Relaxed crystal structures

BaCdF4 (Cmc21), relaxed in r2SCAN0:
{"group": "Cmc2_1", "cell": {"a": 4.365, "b": 15.901, "c": 5.857}, "sites": [["Ba", "4a", 0, 0.167, 0], ["Cd", "4a", 0, 0.4163, 0.0448], ["F", "4a", 0, 0.0918, 0.5636], ["F", "4a", 0, 0.2982, 0.2574], ["F", "4a", 0, 0.3226, 0.7692], ["F", "4a", 0, 0.4557, 0.4188]]}

BaZnF4 (Cmc21), relaxed in r2SCAN0:
{"group": "Cmc2_1", "cell": {"a": 4.184, "b": 14.467, "c": 5.81}, "sites": [["Ba", "4a", 0, 0.1472, 0], ["Zn", "4a", 0, 0.4128, 0.0385], ["F", "4a", 0, 0.0779, 0.5502], ["F", "4a", 0, 0.3017, 0.2388], ["F", "4a", 0, 0.332, 0.7689], ["F", "4a", 0, 0.4716, 0.362]]}

NaAlF4 (Cmcm), relaxed in r2SCAN0:
{"group": "Cmcm", "cell": {"a": 3.596, "b": 14.832, "c": 5.215}, "sites": [["Na", "4c", 0, 0.3043, 0.25], ["Al", "4c", 0, 0.085, 0.25], ["F", "4a", 0, 0, 0], ["F", "4c", 0, 0.581, 0.25], ["F", "8f", 0, 0.1698, 0.0133]]}

NaBF4 (Cmcm), relaxed in r2SCAN0:
{"group": "Cmcm", "cell": {"a": 6.745, "b": 6.057, "c": 6.74}, "sites": [["Na", "4c", 0, 0.648, 0.25], ["B", "4c", 0, 0.1519, 0.25], ["F", "8f", 0, 0.2869, 0.083], ["F", "8g", 0.1673, 0.0183, 0.25]]}

LiBF4 (I-4), relaxed in r2SCAN0:
{"group": "I-4", "cell": {"a": 4.973, "c": 7.275}, "sites": [["B", "2a", 0, 0, 0], ["Li", "2c", 0, 0.5, 0.25], ["F", "8g", 0.0972, 0.2068, 0.1099]]}

LiBF4 (Pmn21), relaxed in r2SCAN0:
{"group": "Pmn2_1", "cell": {"a": 5.715, "b": 4.53, "c": 4.435}, "sites": [["Li", "2a", 0, 0.0791, 0.01], ["B", "2a", 0, 0.6691, 0.4391], ["F", "2a", 0, 0.6955, 0.7481], ["F", "2a", 0, 0.3804, 0.3441], ["F", "4b", 0.1968, 0.8161, 0.321]]}

LiBF4 (Pmn21), relaxed in PBE0:
{"group": "Pmn2_1", "cell": {"a": 5.81, "b": 4.634, "c": 4.546}, "sites": [["Li", "2a", 0, 0.0834, 0.01], ["B", "2a", 0, 0.6753, 0.4358], ["F", "2a", 0, 0.6997, 0.7387], ["F", "2a", 0, 0.3923, 0.3405], ["F", "4b", 0.1947, 0.8205, 0.321]]}

LiBF4 (I-4), relaxed in PBE0:
{"group": "I-4", "cell": {"a": 5.088, "c": 7.409}, "sites": [["B", "2a", 0, 0, 0], ["Li", "2c", 0, 0.5, 0.25], ["F", "8g", 0.0826, 0.2086, 0.1085]]}

LiBF4 (I-42m), relaxed in r2SCAN0:
{"group": "I-42m", "cell": {"a": 4.121, "c": 7.227}, "sites": [["B", "2a", 0, 0, 0], ["Li", "2b", 0, 0, 0.5], ["F", "8i", 0.197, 0.197, 0.1087]]}
